Relaxed surfaces of Re3Se4H (Cmcm)

Miller indices refer to the conventional cell with roughly a = 10.4 Å, b = 10.2 Å, c = 12.3 Å. A slab's termination, or an adsorbate's site, needn't be the most stable one. Unless it was free, the lattice is the bulk crystal's, which may come from another functional.

A (110) slab (8 H, 24 Re and 32 Se atoms), relaxed in r2SCAN+rVV10:
64
Lattice="7.2904 0 0 0 12.2678 0 0 0 27.3723" pbc="T T F"
Se 4.513 7.441 7.348
Se 4.513 10.961 7.348
H 0.79 3.067 7.383
Se 0.757 7.433 7.372
Re 6.282 9.201 7.379
Se 0.757 10.969 7.372
Se 6.11 1.391 9.017
Se 6.11 4.743 9.017
Re 0.708 3.067 9.06
Re 4.418 9.201 9.147
Se 2.469 1.29 9.163
Se 2.469 4.844 9.163
Re 6.27 7.346 9.171
Re 0.834 9.201 9.162
H 2.625 9.201 9.163
Re 6.27 11.056 9.171
Re 0.648 1.222 10.914
Re 2.494 3.067 10.944
H 4.291 3.067 10.926
Re 6.078 3.067 10.918
Re 0.648 4.912 10.914
Se 4.456 7.424 10.919
Se 4.456 10.977 10.919
Re 6.219 9.201 11.022
Se 0.817 7.531 11.052
Se 0.817 10.871 11.052
Se 2.408 1.303 12.726
Se 6.136 1.289 12.683
Se 2.408 4.831 12.726
Se 6.136 4.845 12.683
Re 0.622 3.067 12.756
H 6.133 9.201 12.805
H 0.594 3.067 14.567
Se 4.318 7.437 14.646
Re 6.104 9.201 14.617
Se 4.318 10.965 14.646
Se 0.59 7.423 14.69
Se 0.59 10.979 14.69
Se 5.909 1.397 16.32
Se 5.909 4.737 16.32
Re 0.507 3.067 16.35
H 2.435 9.201 16.446
Re 4.232 9.201 16.428
Se 2.271 1.291 16.453
Se 2.271 4.843 16.453
Re 6.079 7.355 16.458
Re 0.648 9.201 16.455
Re 6.079 11.046 16.458
Re 0.457 1.212 18.202
Re 2.308 3.067 18.225
H 4.101 3.067 18.209
Re 5.893 3.067 18.21
Re 0.457 4.922 18.202
Se 4.258 7.424 18.209
Se 4.258 10.978 18.209
Re 6.019 9.201 18.312
Se 0.617 7.525 18.355
Se 0.617 10.877 18.355
Se 2.214 1.307 20.024
Se 5.97 1.299 20
Re 0.445 3.067 19.994
Se 2.214 4.827 20.024
Se 5.97 4.835 20
H 5.936 9.201 19.989

A (110) slab (8 H, 24 Re and 32 Se atoms), relaxed in r2SCAN+rVV10:
64
Lattice="7.2904 0 0 0 12.2678 0 0 0 30.8195" pbc="T T F"
H 6.111 9.201 7.388
Se 0.58 7.429 9.116
Se 4.327 7.431 9.093
Re 6.101 9.201 9.063
Se 0.58 10.973 9.116
Se 4.327 10.97 9.093
Se 5.939 1.399 10.714
Se 5.939 4.735 10.714
Re 0.517 3.067 10.83
H 2.44 9.201 10.773
Se 2.277 1.298 10.859
Se 2.277 4.836 10.859
Re 6.087 7.359 10.909
Re 0.654 9.201 10.893
Re 4.234 9.201 10.878
Re 6.087 11.042 10.909
Re 0.471 1.211 12.627
Re 5.902 3.067 12.624
Re 0.471 4.923 12.627
Re 2.319 3.067 12.653
H 4.115 3.067 12.715
Se 4.259 7.421 12.652
Se 4.259 10.98 12.652
Se 0.633 7.527 12.794
Re 6.026 9.201 12.76
Se 0.633 10.875 12.794
Se 2.229 1.305 14.434
Se 5.964 1.29 14.392
Se 2.229 4.829 14.434
Se 5.964 4.844 14.392
Re 0.445 3.067 14.471
H 5.919 9.201 14.559
H 0.432 3.067 16.26
Re 5.905 9.201 16.349
Se 0.386 7.424 16.428
Se 4.122 7.439 16.385
Se 0.386 10.977 16.428
Se 4.122 10.963 16.385
Se 5.718 1.393 18.025
Se 5.718 4.741 18.025
Re 0.325 3.067 18.06
H 2.235 9.201 18.105
Se 2.091 1.288 18.167
Se 2.091 4.846 18.167
Re 5.88 7.345 18.193
Re 0.449 9.201 18.195
Re 4.032 9.201 18.167
Re 5.88 11.057 18.193
Re 0.264 1.225 19.911
Re 2.117 3.067 19.941
Re 5.696 3.067 19.926
Re 0.264 4.908 19.911
H 3.911 3.067 20.046
Se 4.073 7.432 19.961
Re 5.833 9.201 19.99
Se 4.073 10.97 19.961
Se 0.412 7.533 20.106
Se 0.412 10.869 20.106
Se 2.024 1.298 21.727
Se 5.771 1.295 21.703
Se 2.024 4.836 21.727
Se 5.771 4.839 21.703
Re 0.25 3.067 21.756
H 0.24 3.067 23.431

A (001) slab (4 H, 12 Re and 16 Se atoms), relaxed in r2SCAN+rVV10:
32
Lattice="7.2904 0 0 -0.188 7.288 0 0 0 24.344" pbc="T T F"
Re 0.818 0.84 7.316
Se 2.568 2.635 7.29
Se 6.318 2.588 7.298
Se 6.175 6.336 7.323
Se 2.424 6.383 7.298
Re 6.26 0.84 9.11
Re 2.676 0.871 9.093
H 4.47 0.878 9.138
Re 0.801 2.698 9.093
H 0.763 4.491 9.138
Re 0.678 6.279 9.11
Se 2.592 2.66 10.847
Se 6.09 6.249 10.783
Se 6.327 2.625 10.874
Se 2.461 6.393 10.874
Re 0.832 0.854 10.951
Re 6.27 6.434 13.393
Se 4.642 0.895 13.47
Se 4.51 4.628 13.497
Se 0.775 4.663 13.47
Se 1.012 1.039 13.561
Re 6.424 1.009 15.234
H 6.34 2.797 15.206
Re 0.843 6.448 15.234
H 2.632 6.41 15.206
Re 6.301 4.59 15.251
Re 4.426 6.417 15.251
Se 4.678 0.905 17.046
Se 0.928 0.952 17.021
Se 0.785 4.7 17.046
Re 6.284 6.448 17.028
Se 4.534 4.653 17.055

A (221) slab (12 H, 36 Re and 48 Se atoms), relaxed in r2SCAN+rVV10:
96
Lattice="7.2904 0 0 0.188 25.5952 0 0 0 28.3982" pbc="T T F"
H 6.104 5.91 7.385
Se 2.429 22.919 8.437
Se 6.19 22.934 8.412
Se 0.574 3.712 8.533
Se 4.318 3.722 8.513
Re 0.675 24.649 8.928
Re 6.094 5.425 8.99
Se 5.919 0.677 9.29
Se 2.257 0.732 9.453
Se 0.574 7.107 9.548
Se 4.32 7.112 9.524
Re 0.646 22.412 10.137
Re 6.08 3.132 10.233
H 2.433 4.948 10.634
Re 6.074 24.137 10.641
Re 0.648 4.903 10.743
Re 4.228 4.908 10.73
Re 2.505 24.121 10.662
H 4.292 24.164 10.739
H 6.105 17.687 10.877
Re 0.462 0.316 11.183
Re 6.082 6.665 11.284
Se 5.933 9.24 11.843
Se 2.403 21.897 11.84
Se 6.146 21.905 11.8
Se 4.251 2.695 11.923
Se 2.28 9.107 11.953
Se 0.573 15.49 12.035
Se 4.317 15.497 12.007
Se 0.626 2.755 12.086
Re 0.516 10.809 12.433
Re 0.628 23.597 12.418
Re 6.021 4.371 12.531
Re 6.092 17.203 12.484
Se 5.932 12.446 12.791
Se 4.257 6.109 12.936
Se 2.412 25.293 12.876
Se 6.149 25.319 12.854
Se 0.625 5.966 13.043
Se 2.275 12.503 12.96
Se 0.573 18.886 13.05
Se 4.309 18.883 13.016
Re 0.469 8.523 13.622
Re 6.076 14.903 13.721
H 2.426 16.722 14.11
H 0.622 23.123 14.134
Re 2.32 10.297 14.175
Re 5.894 10.299 14.154
Re 0.644 16.681 14.245
Re 4.218 16.682 14.223
H 5.916 3.857 14.264
H 4.113 10.257 14.288
Re 0.462 12.076 14.677
Re 6.069 18.457 14.776
Se 5.966 8.093 15.349
Se 2.23 8.096 15.382
Se 4.264 14.476 15.438
Se 5.913 21.013 15.356
Se 0.389 1.66 15.544
Se 4.126 1.686 15.522
Se 2.282 20.871 15.462
Se 0.606 14.533 15.607
Re 0.447 9.776 15.915
Re 0.518 22.608 15.867
Re 5.911 3.382 15.98
Re 6.023 16.17 15.965
Se 5.913 24.224 16.312
Se 2.221 11.482 16.391
Se 5.966 11.489 16.364
Se 4.259 17.872 16.445
Se 2.287 24.284 16.475
Se 0.392 5.074 16.598
Se 4.136 5.082 16.558
Se 0.605 17.74 16.555
Re 0.457 20.314 17.114
Re 5.889 1.068 17.215
H 0.433 9.292 17.521
H 2.246 2.815 17.659
Re 4.033 2.858 17.736
Re 2.311 22.072 17.668
Re 5.891 22.077 17.655
Re 0.464 2.842 17.757
H 4.105 22.031 17.764
Re 0.458 23.847 18.166
Re 5.892 4.567 18.261
Se 4.093 0.653 18.945
Se 2.218 19.867 18.874
Se 5.964 19.872 18.851
Se 0.432 0.708 19.109
Re 0.445 21.554 19.409
Re 5.864 2.331 19.47
Se 2.221 23.257 19.885
Se 5.965 23.268 19.865
Se 0.348 4.045 19.986
Se 4.11 4.06 19.961
H 0.435 21.069 21.013

A (100) slab (8 H, 24 Re and 32 Se atoms), relaxed in r2SCAN+rVV10 with the first 20 atoms held:
64
Lattice="10.1764 0 0 0 12.2678 0 0 0 24.9622" pbc="T T F"
Re 5.001 3.067 11.247
Re 7.598 3.067 11.217
Re 2.579 9.201 11.217
Re 5.176 9.201 11.247
Se 6.308 1.289 12.436
Se 6.308 4.845 12.436
Se 3.868 7.423 12.436
Se 3.868 10.979 12.436
H 8.878 3.067 12.481
H 1.299 9.201 12.481
Se 1.22 1.289 12.612
H 3.79 3.067 12.568
Se 1.22 4.845 12.612
Se 8.956 7.423 12.612
H 6.387 9.201 12.568
Se 8.956 10.979 12.612
Re 2.51 3.067 13.832
Re 10.089 3.067 13.802
Re 0.088 9.201 13.802
Re 7.667 9.201 13.832
H 6.259 9.201 7.29
Se 6.309 1.302 7.384
Se 6.309 4.832 7.384
Se 3.858 7.424 7.383
H 1.427 9.201 7.393
Se 3.858 10.978 7.383
H 8.817 3.067 7.452
Re 5.046 3.067 8.618
Re 7.609 3.067 8.612
Re 2.578 9.201 8.614
Re 5.168 9.201 8.564
Re 6.293 1.212 9.914
Se 8.821 1.301 9.908
Se 3.649 1.404 9.875
Se 3.649 4.73 9.875
Se 8.821 4.833 9.908
Re 6.293 4.922 9.914
Se 1.356 7.434 9.906
Re 3.89 7.355 9.912
Se 6.524 7.529 9.885
Se 6.524 10.873 9.885
Se 1.356 10.968 9.906
Re 3.89 11.047 9.912
Re 1.202 1.219 15.136
Se 3.729 1.301 15.14
Se 8.734 1.397 15.147
Se 8.734 4.737 15.147
Se 3.729 4.833 15.14
Re 1.202 4.915 15.136
Re 8.977 7.341 15.139
Se 1.436 7.529 15.148
Se 1.436 10.873 15.148
Re 8.977 11.061 15.139
Se 6.446 7.441 15.155
Se 6.446 10.961 15.155
Re 2.519 3.067 16.441
Re 10.125 3.067 16.436
Re 0.065 9.201 16.427
Re 7.702 9.201 16.399
H 3.75 3.067 17.578
Se 1.213 1.307 17.675
Se 1.213 4.827 17.675
Se 8.96 7.446 17.674
Se 8.96 10.956 17.674
